Relaxed point defects in NaAlO2 (R-3m)

Each is one defect in a periodic cell, named by the atoms that it adds and removes. Nearby atoms may have rearranged, and its site needn't be the most stable one. Unless it was free, the lattice is the bulk crystal's, which may come from another functional.

One Al vacancy (Al21Na22O44, net moment 3 μB), relaxed in r2SCAN:
87
Lattice="-8.5964 1.6544 -5.2803 2.8655 -8.2719 -5.2803 -1.4327 -23.9885 -10.5605" pbc="T T T"
O -5.733 -29.781 -19.489
O -7.162 -27.303 -19.486
O -7.162 -25.65 -17.489
Na -2.91 -24.838 -15.876
Na -7.19 -22.318 -15.897
Na -0.042 -29.755 -15.805
Na -5.739 -24.807 -15.842
O -2.873 -26.473 -14.201
O -0.001 -26.484 -14.221
O -1.569 -24.066 -14.222
O -4.307 -23.99 -14.202
O -5.737 -21.506 -14.206
O -2.879 -21.498 -14.217
O -7.163 -19.03 -14.209
O -4.294 -19.016 -14.196
O -5.73 -16.545 -14.196
Al 0 -28.123 -13.209
Al -1.433 -25.645 -13.2
Al -5.741 -23.158 -13.21
Al -2.87 -23.158 -13.2
Al -7.167 -20.683 -13.206
Al -4.299 -20.679 -13.204
Al -1.435 -20.677 -13.197
Al -8.593 -18.208 -13.214
Al -5.731 -18.198 -13.201
Al -2.869 -18.188 -13.187
Al -7.163 -15.718 -13.198
Al -4.295 -15.714 -13.196
Al -5.721 -13.239 -13.191
O 0.001 -24.972 -12.18
O -4.312 -22.329 -12.202
O -1.57 -22.255 -12.177
O -5.732 -19.851 -12.205
O -2.875 -19.846 -12.197
O -7.168 -17.38 -12.205
O -4.299 -17.366 -12.193
O -8.583 -14.898 -12.184
O -5.725 -14.89 -12.195
O -7.155 -12.407 -12.199
Na -1.405 -23.97 -10.614
Na -0.001 -21.538 -10.616
Na -4.304 -19.016 -10.561
Na -1.433 -19.025 -10.561
Na -7.164 -14.062 -10.561
Na -5.722 -11.59 -10.559
Na -7.155 -9.087 -10.556
Na -2.865 -16.513 -10.505
Na -4.272 -14.079 -10.505
Na -1.46 -14.081 -10.507
Na -8.552 -11.559 -10.525
Na -4.304 -9.137 -10.523
O 0.01 -18.205 -8.924
O -1.295 -15.795 -8.944
O 1.447 -15.721 -8.919
O 0.011 -13.231 -8.939
O -2.866 -13.079 -8.941
O -4.3 -10.746 -8.913
O -1.432 -10.744 -8.921
O -5.731 -8.267 -8.917
O -2.87 -8.271 -8.922
O -7.159 -5.791 -8.92
Al -1.431 -17.374 -7.924
Al 0.004 -14.893 -7.921
Al -1.433 -12.406 -7.921
Al -2.866 -9.927 -7.912
Al -4.301 -7.441 -7.919
Al -5.728 -4.967 -7.921
O -1.296 -13.985 -6.899
O -2.864 -11.567 -6.9
O 0.008 -11.578 -6.92
O -4.3 -9.093 -6.915
O -1.43 -9.097 -6.924
O -5.729 -6.616 -6.913
O -2.87 -6.617 -6.921
O -7.159 -4.137 -6.919
O -4.298 -4.141 -6.923
Na -1.427 -10.763 -5.28
Na -2.823 -8.296 -5.316
Na 0.013 -8.272 -5.277
Na -1.446 -5.791 -5.284
Na -5.725 -3.271 -5.318
Na -2.874 -3.32 -5.284
O -0.003 -4.965 -3.637
Al -1.436 -4.142 -2.646
Al -2.862 -1.648 -2.635
O 0 -3.319 -1.64
O -1.444 -0.832 -1.622
